Relaxed structures from a DFT study of an adlayer of C6H6 on Ru(10-15)

They can include metastable forms and reference structures, such as a clean host or a free molecule. Learned potentials proposed many of the starting structures, and made any amorphous part.

A slab (C6H6Ru80), relaxed in rev-vdW-DF2 with the first 40 atoms held:
92
Lattice="12.5651 0 0 -1.1695 10.7792 0 0 0 25" pbc="T T F"
Ru 6.883 0.747 6
Ru 6.591 3.442 6
Ru 6.299 6.136 6
Ru 6.006 8.831 6
Ru 0.308 0.034 6.134
Ru 0.016 2.728 6.134
Ru -0.276 5.423 6.134
Ru -0.569 8.118 6.134
Ru 4.544 1.856 6.803
Ru 4.252 4.551 6.803
Ru 3.96 7.246 6.803
Ru 3.667 9.941 6.803
Ru 10.535 1.143 6.937
Ru 10.242 3.838 6.937
Ru 9.95 6.533 6.937
Ru 9.657 9.227 6.937
Ru 2.498 0.271 7.607
Ru 2.205 2.966 7.607
Ru 1.913 5.661 7.607
Ru 1.621 8.355 7.607
Ru 8.196 2.252 7.741
Ru 7.903 4.947 7.741
Ru 7.611 7.642 7.741
Ru 7.318 10.337 7.741
Ru 0.159 1.381 8.411
Ru -0.134 4.075 8.411
Ru -0.426 6.77 8.411
Ru -0.718 9.465 8.411
Ru 6.149 0.667 8.544
Ru 5.857 3.362 8.544
Ru 5.564 6.057 8.544
Ru 5.272 8.752 8.544
Ru 10.385 2.49 9.214
Ru 10.092 5.185 9.214
Ru 9.8 7.88 9.214
Ru 9.508 10.574 9.214
Ru 3.81 1.777 9.348
Ru 3.518 4.471 9.348
Ru 3.225 7.166 9.348
Ru 2.933 9.861 9.348
Ru 8.342 0.905 10
Ru 8.056 3.604 10.008
Ru 7.766 6.296 10.009
Ru 7.471 8.987 10.006
Ru 1.767 0.191 10.123
Ru 1.475 2.885 10.123
Ru 1.186 5.578 10.117
Ru 0.893 8.279 10.118
Ru 6.001 2.015 10.792
Ru 5.713 4.71 10.793
Ru 5.421 7.406 10.794
Ru 5.128 10.1 10.792
Ru 11.984 1.301 10.923
Ru 11.681 3.986 10.948
Ru 11.38 6.688 10.939
Ru 11.093 9.392 10.95
Ru 3.93 0.423 11.645
Ru 3.637 3.124 11.646
Ru 3.347 5.817 11.641
Ru 3.054 8.51 11.642
Ru 9.613 2.415 11.718
Ru 9.338 5.099 11.741
Ru 9.044 7.802 11.742
Ru 8.739 10.481 11.718
Ru 1.607 1.536 12.318
Ru 1.301 4.261 12.321
Ru 0.992 6.922 12.32
Ru 0.723 9.589 12.321
Ru 7.545 0.819 12.467
Ru 7.259 3.516 12.469
Ru 6.964 6.21 12.472
Ru 6.674 8.905 12.47
Ru 11.888 2.661 13.145
Ru 11.604 5.374 13.081
Ru 11.318 8.018 13.081
Ru 11.013 10.732 13.146
Ru 5.324 1.943 13.227
Ru 5.027 4.636 13.229
Ru 4.737 7.33 13.231
Ru 4.447 10.025 13.228
C 10.799 0.401 14.927
C 10.604 1.842 14.914
H 9.58 2.22 14.902
H 8.745 10.541 14.946
C 0.624 0.733 15.106
C 0.425 2.183 15.115
H 1.633 0.355 15.286
C 11.674 2.708 15.289
H 1.29 2.816 15.319
C 10.903 10.645 15.296
H 11.496 3.707 15.689
H 11.016 9.639 15.703

A slab (C6H6Ru80), relaxed in rev-vdW-DF2 with the first 40 atoms held:
92
Lattice="12.5651 0 0 -1.1695 10.7792 0 0 0 25" pbc="T T F"
Ru 6.883 0.747 6
Ru 6.591 3.442 6
Ru 6.299 6.136 6
Ru 6.006 8.831 6
Ru 0.308 0.034 6.134
Ru 0.016 2.728 6.134
Ru -0.276 5.423 6.134
Ru -0.569 8.118 6.134
Ru 4.544 1.856 6.803
Ru 4.252 4.551 6.803
Ru 3.96 7.246 6.803
Ru 3.667 9.941 6.803
Ru 10.535 1.143 6.937
Ru 10.242 3.838 6.937
Ru 9.95 6.533 6.937
Ru 9.657 9.227 6.937
Ru 2.498 0.271 7.607
Ru 2.205 2.966 7.607
Ru 1.913 5.661 7.607
Ru 1.621 8.355 7.607
Ru 8.196 2.252 7.741
Ru 7.903 4.947 7.741
Ru 7.611 7.642 7.741
Ru 7.318 10.337 7.741
Ru 0.159 1.381 8.411
Ru -0.134 4.075 8.411
Ru -0.426 6.77 8.411
Ru -0.718 9.465 8.411
Ru 6.149 0.667 8.544
Ru 5.857 3.362 8.544
Ru 5.564 6.057 8.544
Ru 5.272 8.752 8.544
Ru 10.385 2.49 9.214
Ru 10.092 5.185 9.214
Ru 9.8 7.88 9.214
Ru 9.508 10.574 9.214
Ru 3.81 1.777 9.348
Ru 3.518 4.471 9.348
Ru 3.225 7.166 9.348
Ru 2.933 9.861 9.348
Ru 8.341 0.905 10
Ru 8.056 3.604 10.007
Ru 7.766 6.296 10.009
Ru 7.471 8.987 10.006
Ru 1.767 0.191 10.123
Ru 1.474 2.885 10.123
Ru 1.186 5.577 10.118
Ru 0.893 8.279 10.118
Ru 6.001 2.015 10.792
Ru 5.713 4.71 10.793
Ru 5.421 7.406 10.794
Ru 5.127 10.1 10.792
Ru 11.984 1.301 10.923
Ru 11.68 3.985 10.95
Ru 11.38 6.687 10.939
Ru 11.094 9.391 10.95
Ru 3.929 0.424 11.645
Ru 3.637 3.125 11.646
Ru 3.345 5.816 11.641
Ru 3.054 8.509 11.643
Ru 9.613 2.415 11.718
Ru 9.338 5.099 11.741
Ru 9.043 7.801 11.742
Ru 8.738 10.481 11.717
Ru 1.607 1.537 12.319
Ru 1.301 4.26 12.322
Ru 0.992 6.923 12.321
Ru 0.722 9.59 12.322
Ru 7.544 0.82 12.467
Ru 7.258 3.515 12.469
Ru 6.963 6.21 12.472
Ru 6.672 8.905 12.47
Ru 11.887 2.658 13.147
Ru 11.605 5.374 13.082
Ru 11.316 8.019 13.08
Ru 11.011 10.73 13.146
Ru 5.324 1.944 13.227
Ru 5.027 4.636 13.229
Ru 4.736 7.33 13.23
Ru 4.446 10.026 13.228
C 10.735 0.444 14.897
C 10.594 1.892 14.905
H 9.585 2.309 14.903
H 8.656 10.62 14.881
C 0.567 0.668 15.127
C 0.426 2.125 15.125
H 1.553 0.25 15.337
H 1.316 2.724 15.326
C 11.7 2.707 15.293
C 10.803 10.63 15.288
H 11.566 3.712 15.698
H 10.859 9.617 15.688

A slab (C6H6Ru80), relaxed in rev-vdW-DF2 with the first 40 atoms held:
92
Lattice="12.5651 0 0 -1.1695 10.7792 0 0 0 25" pbc="T T F"
Ru 6.883 0.747 6
Ru 6.591 3.442 6
Ru 6.299 6.136 6
Ru 6.006 8.831 6
Ru 0.308 0.034 6.134
Ru 0.016 2.728 6.134
Ru -0.276 5.423 6.134
Ru -0.569 8.118 6.134
Ru 4.544 1.856 6.803
Ru 4.252 4.551 6.803
Ru 3.96 7.246 6.803
Ru 3.667 9.941 6.803
Ru 10.535 1.143 6.937
Ru 10.242 3.838 6.937
Ru 9.95 6.533 6.937
Ru 9.657 9.227 6.937
Ru 2.498 0.271 7.607
Ru 2.205 2.966 7.607
Ru 1.913 5.661 7.607
Ru 1.621 8.355 7.607
Ru 8.196 2.252 7.741
Ru 7.903 4.947 7.741
Ru 7.611 7.642 7.741
Ru 7.318 10.337 7.741
Ru 0.159 1.381 8.411
Ru -0.134 4.075 8.411
Ru -0.426 6.77 8.411
Ru -0.718 9.465 8.411
Ru 6.149 0.667 8.544
Ru 5.857 3.362 8.544
Ru 5.564 6.057 8.544
Ru 5.272 8.752 8.544
Ru 10.385 2.49 9.214
Ru 10.092 5.185 9.214
Ru 9.8 7.88 9.214
Ru 9.508 10.574 9.214
Ru 3.81 1.777 9.348
Ru 3.518 4.471 9.348
Ru 3.225 7.166 9.348
Ru 2.933 9.861 9.348
Ru 8.351 0.906 10.009
Ru 8.056 3.598 10.006
Ru 7.757 6.295 10
Ru 7.471 8.993 10.008
Ru 1.771 0.188 10.118
Ru 1.478 2.889 10.118
Ru 1.182 5.581 10.123
Ru 0.89 8.275 10.123
Ru 6.006 2.017 10.794
Ru 5.712 4.71 10.792
Ru 5.416 7.404 10.792
Ru 5.129 10.1 10.793
Ru 11.965 1.298 10.939
Ru 11.399 6.691 10.923
Ru 11.096 9.375 10.948
Ru 11.678 4.002 10.951
Ru 3.931 0.427 11.641
Ru 3.638 3.12 11.642
Ru 3.346 5.813 11.645
Ru 3.052 8.514 11.646
Ru 9.629 2.412 11.742
Ru 9.324 5.091 11.718
Ru 9.028 7.804 11.717
Ru 8.753 10.489 11.741
Ru 1.577 1.532 12.32
Ru 1.308 4.2 12.322
Ru 1.023 6.926 12.318
Ru 0.716 9.65 12.321
Ru 7.549 0.82 12.472
Ru 7.258 3.516 12.47
Ru 6.96 6.209 12.467
Ru 6.673 8.905 12.469
Ru 11.902 2.628 13.081
Ru 11.598 5.343 13.146
Ru 11.303 8.051 13.145
Ru 11.019 10.763 13.081
Ru 5.321 1.941 13.231
Ru 5.031 4.636 13.228
Ru 4.739 7.333 13.227
Ru 4.442 10.025 13.229
H 9.333 5.134 14.943
C 10.213 5.779 14.924
C 10.007 7.219 14.907
H 8.98 7.589 14.887
C 0.034 6.133 15.11
C -0.176 7.581 15.12
C 11.489 5.256 15.296
H 1.046 5.762 15.29
C 11.067 8.094 15.286
H 0.683 8.221 15.331
H 11.61 4.251 15.703
H 10.878 9.092 15.685

A slab (C6H6Ru80), relaxed in rev-vdW-DF2 with the first 40 atoms held:
92
Lattice="12.5651 0 0 -1.1695 10.7792 0 0 0 25" pbc="T T F"
Ru 6.883 0.747 6
Ru 6.591 3.442 6
Ru 6.299 6.136 6
Ru 6.006 8.831 6
Ru 0.308 0.034 6.134
Ru 0.016 2.728 6.134
Ru -0.276 5.423 6.134
Ru -0.569 8.118 6.134
Ru 4.544 1.856 6.803
Ru 4.252 4.551 6.803
Ru 3.96 7.246 6.803
Ru 3.667 9.941 6.803
Ru 10.535 1.143 6.937
Ru 10.242 3.838 6.937
Ru 9.95 6.533 6.937
Ru 9.657 9.227 6.937
Ru 2.498 0.271 7.607
Ru 2.205 2.966 7.607
Ru 1.913 5.661 7.607
Ru 1.621 8.355 7.607
Ru 8.196 2.252 7.741
Ru 7.903 4.947 7.741
Ru 7.611 7.642 7.741
Ru 7.318 10.337 7.741
Ru 0.159 1.381 8.411
Ru -0.134 4.075 8.411
Ru -0.426 6.77 8.411
Ru -0.718 9.465 8.411
Ru 6.149 0.667 8.544
Ru 5.857 3.362 8.544
Ru 5.564 6.057 8.544
Ru 5.272 8.752 8.544
Ru 10.385 2.49 9.214
Ru 10.092 5.185 9.214
Ru 9.8 7.88 9.214
Ru 9.508 10.574 9.214
Ru 3.81 1.777 9.348
Ru 3.518 4.471 9.348
Ru 3.225 7.166 9.348
Ru 2.933 9.861 9.348
Ru 8.346 0.905 9.997
Ru 8.054 3.604 10.003
Ru 7.766 6.297 10.008
Ru 7.468 8.989 10.003
Ru 1.763 0.192 10.12
Ru 1.475 2.876 10.13
Ru 1.19 5.58 10.119
Ru 0.898 8.278 10.12
Ru 6 2.015 10.794
Ru 5.71 4.71 10.792
Ru 5.42 7.405 10.794
Ru 5.125 10.101 10.793
Ru 11.98 1.304 10.922
Ru 11.67 3.999 10.927
Ru 11.379 6.688 10.935
Ru 11.093 9.377 10.919
Ru 3.935 0.432 11.647
Ru 3.64 3.116 11.647
Ru 3.346 5.82 11.644
Ru 3.055 8.508 11.644
Ru 9.614 2.406 11.728
Ru 9.336 5.098 11.742
Ru 9.039 7.803 11.746
Ru 8.742 10.499 11.735
Ru 1.283 4.26 12.31
Ru 0.992 6.926 12.318
Ru 0.715 9.585 12.31
Ru 1.581 1.536 12.419
Ru 7.557 0.818 12.465
Ru 7.263 3.519 12.468
Ru 6.966 6.211 12.469
Ru 6.676 8.905 12.47
Ru 11.865 2.674 13.117
Ru 11.603 5.386 13.078
Ru 11.313 8.016 13.073
Ru 10.93 10.701 13.104
Ru 5.339 1.943 13.231
Ru 5.03 4.631 13.226
Ru 4.744 7.332 13.232
Ru 4.447 10.03 13.227
C 1.604 0.577 14.746
C 1.675 1.993 14.671
H 2.535 0.004 14.791
H 2.651 2.477 14.766
C 0.48 2.784 14.985
C -0.803 10.69 15.095
C 11.734 0.687 15.241
C 11.803 2.129 15.259
H 0.632 3.81 15.327
H -0.75 9.676 15.501
H 10.831 0.207 15.623
H 10.983 2.686 15.72

A slab (C6H6Ru80), relaxed in rev-vdW-DF2 with the first 40 atoms held:
92
Lattice="12.5651 0 0 -1.1695 10.7792 0 0 0 25" pbc="T T F"
Ru 6.883 0.747 6
Ru 6.591 3.442 6
Ru 6.299 6.136 6
Ru 6.006 8.831 6
Ru 0.308 0.034 6.134
Ru 0.016 2.728 6.134
Ru -0.276 5.423 6.134
Ru -0.569 8.118 6.134
Ru 4.544 1.856 6.803
Ru 4.252 4.551 6.803
Ru 3.96 7.246 6.803
Ru 3.667 9.941 6.803
Ru 10.535 1.143 6.937
Ru 10.242 3.838 6.937
Ru 9.95 6.533 6.937
Ru 9.657 9.227 6.937
Ru 2.498 0.271 7.607
Ru 2.205 2.966 7.607
Ru 1.913 5.661 7.607
Ru 1.621 8.355 7.607
Ru 8.196 2.252 7.741
Ru 7.903 4.947 7.741
Ru 7.611 7.642 7.741
Ru 7.318 10.337 7.741
Ru 0.159 1.381 8.411
Ru -0.134 4.075 8.411
Ru -0.426 6.77 8.411
Ru -0.718 9.465 8.411
Ru 6.149 0.667 8.544
Ru 5.857 3.362 8.544
Ru 5.564 6.057 8.544
Ru 5.272 8.752 8.544
Ru 10.385 2.49 9.214
Ru 10.092 5.185 9.214
Ru 9.8 7.88 9.214
Ru 9.508 10.574 9.214
Ru 3.81 1.777 9.348
Ru 3.518 4.471 9.348
Ru 3.225 7.166 9.348
Ru 2.933 9.861 9.348
Ru 8.347 0.906 10.005
Ru 8.058 3.6 10.007
Ru 7.761 6.293 10.003
Ru 7.469 8.99 9.996
Ru 1.763 0.192 10.118
Ru 1.483 2.885 10.121
Ru 1.189 5.582 10.121
Ru 0.889 8.284 10.13
Ru 6.002 2.015 10.792
Ru 5.712 4.711 10.794
Ru 5.418 7.406 10.794
Ru 5.124 10.098 10.793
Ru 11.972 1.306 10.919
Ru 11.671 3.993 10.934
Ru 11.379 6.684 10.93
Ru 11.1 9.379 10.918
Ru 3.936 0.423 11.646
Ru 3.639 3.124 11.644
Ru 3.348 5.812 11.645
Ru 3.053 8.514 11.647
Ru 9.627 2.401 11.745
Ru 9.333 5.107 11.743
Ru 9.028 7.792 11.729
Ru 8.746 10.483 11.738
Ru 1.588 1.572 12.316
Ru 1.282 4.224 12.32
Ru 0.995 6.891 12.314
Ru 0.702 9.616 12.394
Ru 7.555 0.824 12.469
Ru 7.26 3.515 12.468
Ru 6.969 6.21 12.47
Ru 6.681 8.904 12.465
Ru 11.886 2.684 13.073
Ru 11.607 5.312 13.078
Ru 11.3 8.022 13.118
Ru 10.923 10.765 13.103
Ru 5.325 1.937 13.226
Ru 5.036 4.635 13.232
Ru 4.737 7.336 13.226
Ru 4.462 10.028 13.231
C 0.882 9.369 14.634
H 2.241 0.752 14.805
H 1.96 9.221 14.754
C 0.365 10.694 14.764
C -0.005 8.242 14.951
C 0.168 0.153 15.148
C 10.664 9.819 15.235
H 0.464 7.306 15.262
C 11.182 8.471 15.259
H -0.106 1.126 15.564
H 9.643 9.987 15.579
H 10.587 7.688 15.736

A slab (C12H12Ru80), relaxed in rev-vdW-DF2 with the first 40 atoms held:
104
Lattice="12.5651 0 0 -1.1695 10.7792 0 0 0 25" pbc="T T F"
Ru 6.883 0.747 6
Ru 6.591 3.442 6
Ru 6.299 6.136 6
Ru 6.006 8.831 6
Ru 0.308 0.034 6.134
Ru 0.016 2.728 6.134
Ru -0.276 5.423 6.134
Ru -0.569 8.118 6.134
Ru 4.544 1.856 6.803
Ru 4.252 4.551 6.803
Ru 3.96 7.246 6.803
Ru 3.667 9.941 6.803
Ru 10.535 1.143 6.937
Ru 10.242 3.838 6.937
Ru 9.95 6.533 6.937
Ru 9.657 9.227 6.937
Ru 2.498 0.271 7.607
Ru 2.205 2.966 7.607
Ru 1.913 5.661 7.607
Ru 1.621 8.355 7.607
Ru 8.196 2.252 7.741
Ru 7.903 4.947 7.741
Ru 7.611 7.642 7.741
Ru 7.318 10.337 7.741
Ru 0.159 1.381 8.411
Ru -0.134 4.075 8.411
Ru -0.426 6.77 8.411
Ru -0.718 9.465 8.411
Ru 6.149 0.667 8.544
Ru 5.857 3.362 8.544
Ru 5.564 6.057 8.544
Ru 5.272 8.752 8.544
Ru 10.385 2.49 9.214
Ru 10.092 5.185 9.214
Ru 9.8 7.88 9.214
Ru 9.508 10.574 9.214
Ru 3.81 1.777 9.348
Ru 3.518 4.471 9.348
Ru 3.225 7.166 9.348
Ru 2.933 9.861 9.348
Ru 8.343 0.909 10.007
Ru 8.062 3.602 10.003
Ru 7.757 6.292 10.007
Ru 7.462 8.989 10.013
Ru 1.764 0.186 10.123
Ru 1.485 2.885 10.119
Ru 1.189 5.581 10.118
Ru 0.884 8.282 10.123
Ru 6.006 2.013 10.785
Ru 5.715 4.714 10.787
Ru 5.417 7.404 10.777
Ru 5.124 10.1 10.777
Ru 11.968 1.305 10.921
Ru 11.675 3.994 10.931
Ru 11.385 6.683 10.922
Ru 11.11 9.385 10.926
Ru 3.924 0.414 11.647
Ru 3.334 5.818 11.645
Ru 3.037 8.517 11.612
Ru 9.63 2.403 11.743
Ru 3.641 3.125 11.656
Ru 9.335 5.107 11.745
Ru 9.041 7.798 11.713
Ru 8.749 10.491 11.712
Ru 1.578 1.569 12.309
Ru 1.284 4.226 12.321
Ru 1.003 6.893 12.308
Ru 7.563 0.845 12.45
Ru 0.707 9.618 12.445
Ru 7.269 3.518 12.46
Ru 6.983 6.19 12.452
Ru 6.718 8.905 12.56
Ru 11.892 2.688 13.074
Ru 11.606 5.315 13.074
Ru 11.243 8.012 13.116
Ru 10.949 10.757 13.114
Ru 5.31 1.975 13.21
Ru 5.029 4.599 13.217
Ru 4.666 7.254 13.276
Ru 4.385 10.099 13.284
C 7.008 8.188 14.735
C 0.838 8.918 14.709
C 6.887 9.607 14.733
C 0.695 10.327 14.706
H 2.758 0.175 14.769
H 8.006 7.745 14.78
H 1.838 8.484 14.764
H 7.795 10.213 14.779
C 0.574 0.152 15.032
C -0.301 8.065 15.037
C 5.873 7.354 15.123
C 5.625 10.235 15.118
C 10.977 8.654 15.257
C 10.831 10.094 15.258
H 0.575 1.177 15.411
H -0.091 7.064 15.42
C 4.612 7.97 15.388
C 4.49 9.412 15.392
H 6.83 0.477 15.502
H 6.085 6.357 15.514
H 10.188 8.052 15.713
H 9.938 10.524 15.718
H 3.83 7.386 15.883
H 3.623 9.852 15.895

A slab (C12H12Ru80), relaxed in rev-vdW-DF2 with the first 40 atoms held:
104
Lattice="12.5651 0 0 -1.1695 10.7792 0 0 0 25" pbc="T T F"
Ru 6.883 0.747 6
Ru 6.591 3.442 6
Ru 6.299 6.136 6
Ru 6.006 8.831 6
Ru 0.308 0.034 6.134
Ru 0.016 2.728 6.134
Ru -0.276 5.423 6.134
Ru -0.569 8.118 6.134
Ru 4.544 1.856 6.803
Ru 4.252 4.551 6.803
Ru 3.96 7.246 6.803
Ru 3.667 9.941 6.803
Ru 10.535 1.143 6.937
Ru 10.242 3.838 6.937
Ru 9.95 6.533 6.937
Ru 9.657 9.227 6.937
Ru 2.498 0.271 7.607
Ru 2.205 2.966 7.607
Ru 1.913 5.661 7.607
Ru 1.621 8.355 7.607
Ru 8.196 2.252 7.741
Ru 7.903 4.947 7.741
Ru 7.611 7.642 7.741
Ru 7.318 10.337 7.741
Ru 0.159 1.381 8.411
Ru -0.134 4.075 8.411
Ru -0.426 6.77 8.411
Ru -0.718 9.465 8.411
Ru 6.149 0.667 8.544
Ru 5.857 3.362 8.544
Ru 5.564 6.057 8.544
Ru 5.272 8.752 8.544
Ru 10.385 2.49 9.214
Ru 10.092 5.185 9.214
Ru 9.8 7.88 9.214
Ru 9.508 10.574 9.214
Ru 3.81 1.777 9.348
Ru 3.518 4.471 9.348
Ru 3.225 7.166 9.348
Ru 2.933 9.861 9.348
Ru 8.345 0.905 10.028
Ru 8.055 3.599 10.011
Ru 7.76 6.295 9.995
Ru 7.47 8.992 10.013
Ru 1.77 0.187 10.117
Ru 1.477 2.893 10.117
Ru 1.184 5.581 10.123
Ru 0.889 8.272 10.122
Ru 6.006 2.019 10.776
Ru 5.718 4.71 10.784
Ru 5.421 7.407 10.786
Ru 5.128 10.098 10.774
Ru 11.966 1.298 10.939
Ru 11.683 4.003 10.946
Ru 11.403 6.691 10.922
Ru 11.101 9.375 10.947
Ru 3.915 0.426 11.608
Ru 3.63 3.112 11.641
Ru 3.041 8.519 11.644
Ru 9.638 2.416 11.73
Ru 9.325 5.094 11.718
Ru 3.348 5.815 11.654
Ru 9.033 7.805 11.719
Ru 8.764 10.486 11.727
Ru 1.575 1.534 12.321
Ru 1.307 4.202 12.325
Ru 1.023 6.924 12.324
Ru 0.721 9.651 12.322
Ru 7.27 3.539 12.452
Ru 6.973 6.212 12.459
Ru 6.688 8.887 12.451
Ru 7.584 0.825 12.567
Ru 11.904 2.625 13.079
Ru 11.598 5.337 13.147
Ru 11.304 8.053 13.148
Ru 11.022 10.768 13.082
Ru 5.017 4.671 13.21
Ru 4.733 7.296 13.213
Ru 5.242 2.007 13.279
Ru 4.373 9.947 13.28
C 7.891 0.141 14.743
C 7.734 1.556 14.748
H 8.63 2.179 14.804
H 7.733 10.509 14.798
H 9.291 5.268 14.934
C 10.209 5.859 14.931
C 10.083 7.309 14.942
H 9.079 7.734 14.971
C 6.455 2.151 15.127
C 0.049 6.053 15.095
C -0.076 7.512 15.087
C 5.604 10.058 15.121
C 11.449 5.251 15.293
H 1.036 5.626 15.283
H 0.827 8.102 15.254
C 11.211 8.112 15.298
C 5.338 1.299 15.386
C 4.329 10.642 15.389
H 6.461 3.172 15.512
H 5.836 9.062 15.503
H 11.507 4.239 15.695
H 11.106 9.119 15.705
H 4.444 1.717 15.857
H 3.555 10.04 15.873

A slab (C12H12Ru80), relaxed in rev-vdW-DF2 with the first 40 atoms held:
104
Lattice="12.5651 0 0 -1.1695 10.7792 0 0 0 25" pbc="T T F"
Ru 6.883 0.747 6
Ru 6.591 3.442 6
Ru 6.299 6.136 6
Ru 6.006 8.831 6
Ru 0.308 0.034 6.134
Ru 0.016 2.728 6.134
Ru -0.276 5.423 6.134
Ru -0.569 8.118 6.134
Ru 4.544 1.856 6.803
Ru 4.252 4.551 6.803
Ru 3.96 7.246 6.803
Ru 3.667 9.941 6.803
Ru 10.535 1.143 6.937
Ru 10.242 3.838 6.937
Ru 9.95 6.533 6.937
Ru 9.657 9.227 6.937
Ru 2.498 0.271 7.607
Ru 2.205 2.966 7.607
Ru 1.913 5.661 7.607
Ru 1.621 8.355 7.607
Ru 8.196 2.252 7.741
Ru 7.903 4.947 7.741
Ru 7.611 7.642 7.741
Ru 7.318 10.337 7.741
Ru 0.159 1.381 8.411
Ru -0.134 4.075 8.411
Ru -0.426 6.77 8.411
Ru -0.718 9.465 8.411
Ru 6.149 0.667 8.544
Ru 5.857 3.362 8.544
Ru 5.564 6.057 8.544
Ru 5.272 8.752 8.544
Ru 10.385 2.49 9.214
Ru 10.092 5.185 9.214
Ru 9.8 7.88 9.214
Ru 9.508 10.574 9.214
Ru 3.81 1.777 9.348
Ru 3.518 4.471 9.348
Ru 3.225 7.166 9.348
Ru 2.933 9.861 9.348
Ru 8.345 0.905 10.028
Ru 8.054 3.599 10.011
Ru 7.76 6.295 9.995
Ru 7.47 8.992 10.013
Ru 1.77 0.188 10.117
Ru 1.477 2.893 10.118
Ru 1.184 5.581 10.123
Ru 0.889 8.272 10.122
Ru 6.006 2.018 10.776
Ru 5.718 4.709 10.784
Ru 5.421 7.407 10.786
Ru 5.128 10.098 10.774
Ru 11.966 1.298 10.939
Ru 11.682 4.003 10.947
Ru 11.403 6.691 10.922
Ru 11.101 9.375 10.947
Ru 3.915 0.427 11.608
Ru 3.629 3.112 11.641
Ru 3.04 8.519 11.644
Ru 9.638 2.416 11.729
Ru 9.326 5.093 11.718
Ru 3.349 5.814 11.655
Ru 9.032 7.804 11.717
Ru 8.763 10.486 11.727
Ru 1.575 1.533 12.321
Ru 1.307 4.203 12.325
Ru 1.023 6.923 12.324
Ru 0.72 9.65 12.323
Ru 7.27 3.539 12.452
Ru 6.972 6.211 12.459
Ru 6.688 8.887 12.452
Ru 7.583 0.824 12.567
Ru 11.904 2.624 13.08
Ru 11.595 5.338 13.147
Ru 11.303 8.054 13.149
Ru 11.021 10.767 13.082
Ru 5.017 4.67 13.21
Ru 4.732 7.296 13.213
Ru 5.242 2.007 13.279
Ru 4.371 9.946 13.279
C 7.888 0.137 14.745
C 7.735 1.551 14.748
H 8.632 2.172 14.805
H 7.729 10.502 14.799
H 9.333 5.162 14.948
C 10.223 5.794 14.928
C 10.034 7.237 14.917
H 9.01 7.616 14.908
C 6.456 2.149 15.127
C 0.049 6.114 15.1
C -0.144 7.566 15.106
C 5.599 10.056 15.122
C 11.494 5.253 15.297
H 1.057 5.732 15.276
C 11.109 8.098 15.292
H 0.726 8.195 15.303
C 5.337 1.3 15.386
C 4.325 10.643 15.388
H 6.464 3.171 15.511
H 5.828 9.059 15.505
H 11.605 4.246 15.702
H 10.941 9.098 15.694
H 4.444 1.72 15.857
H 3.549 10.042 15.871

A slab (C12H12Ru80), relaxed in rev-vdW-DF2 with the first 40 atoms held:
104
Lattice="12.5651 0 0 -1.1695 10.7792 0 0 0 25" pbc="T T F"
Ru 6.883 0.747 6
Ru 6.591 3.442 6
Ru 6.299 6.136 6
Ru 6.006 8.831 6
Ru 0.308 0.034 6.134
Ru 0.016 2.728 6.134
Ru -0.276 5.423 6.134
Ru -0.569 8.118 6.134
Ru 4.544 1.856 6.803
Ru 4.252 4.551 6.803
Ru 3.96 7.246 6.803
Ru 3.667 9.941 6.803
Ru 10.535 1.143 6.937
Ru 10.242 3.838 6.937
Ru 9.95 6.533 6.937
Ru 9.657 9.227 6.937
Ru 2.498 0.271 7.607
Ru 2.205 2.966 7.607
Ru 1.913 5.661 7.607
Ru 1.621 8.355 7.607
Ru 8.196 2.252 7.741
Ru 7.903 4.947 7.741
Ru 7.611 7.642 7.741
Ru 7.318 10.337 7.741
Ru 0.159 1.381 8.411
Ru -0.134 4.075 8.411
Ru -0.426 6.77 8.411
Ru -0.718 9.465 8.411
Ru 6.149 0.667 8.544
Ru 5.857 3.362 8.544
Ru 5.564 6.057 8.544
Ru 5.272 8.752 8.544
Ru 10.385 2.49 9.214
Ru 10.092 5.185 9.214
Ru 9.8 7.88 9.214
Ru 9.508 10.574 9.214
Ru 3.81 1.777 9.348
Ru 3.518 4.471 9.348
Ru 3.225 7.166 9.348
Ru 2.933 9.861 9.348
Ru 8.345 0.905 10.028
Ru 8.055 3.599 10.011
Ru 7.759 6.295 9.995
Ru 7.47 8.992 10.012
Ru 1.77 0.187 10.117
Ru 1.477 2.893 10.118
Ru 1.184 5.581 10.123
Ru 0.888 8.272 10.122
Ru 6.006 2.018 10.776
Ru 5.718 4.71 10.784
Ru 5.421 7.407 10.786
Ru 5.128 10.098 10.775
Ru 11.966 1.298 10.939
Ru 11.682 4.003 10.945
Ru 11.403 6.69 10.922
Ru 11.101 9.375 10.948
Ru 3.914 0.427 11.608
Ru 3.629 3.112 11.641
Ru 3.041 8.52 11.644
Ru 9.637 2.416 11.73
Ru 9.325 5.093 11.716
Ru 3.348 5.815 11.654
Ru 9.033 7.805 11.718
Ru 8.764 10.487 11.727
Ru 1.575 1.535 12.321
Ru 1.306 4.203 12.325
Ru 1.023 6.925 12.324
Ru 0.72 9.65 12.323
Ru 7.269 3.538 12.452
Ru 6.972 6.213 12.459
Ru 6.688 8.887 12.451
Ru 7.583 0.824 12.567
Ru 11.903 2.625 13.079
Ru 11.596 5.335 13.147
Ru 11.303 8.051 13.149
Ru 11.022 10.768 13.083
Ru 5.016 4.671 13.21
Ru 4.732 7.297 13.213
Ru 5.242 2.007 13.279
Ru 4.371 9.947 13.279
C 7.884 0.129 14.746
C 7.739 1.545 14.747
H 8.64 2.16 14.804
H 7.722 10.488 14.8
H 9.233 5.32 14.891
C 10.166 5.888 14.913
C 10.076 7.34 14.937
H 9.082 7.79 14.972
C 6.464 2.15 15.125
C 0.008 6.011 15.11
C -0.079 7.472 15.095
C 5.59 10.055 15.124
C 11.382 5.242 15.287
H 0.98 5.559 15.316
H 0.84 8.04 15.258
C 11.226 8.109 15.3
C 5.34 1.309 15.387
C 4.319 10.65 15.387
H 6.478 3.173 15.507
H 5.813 9.058 15.51
H 11.403 4.226 15.684
H 11.15 9.118 15.709
H 4.451 1.734 15.86
H 3.538 10.055 15.869
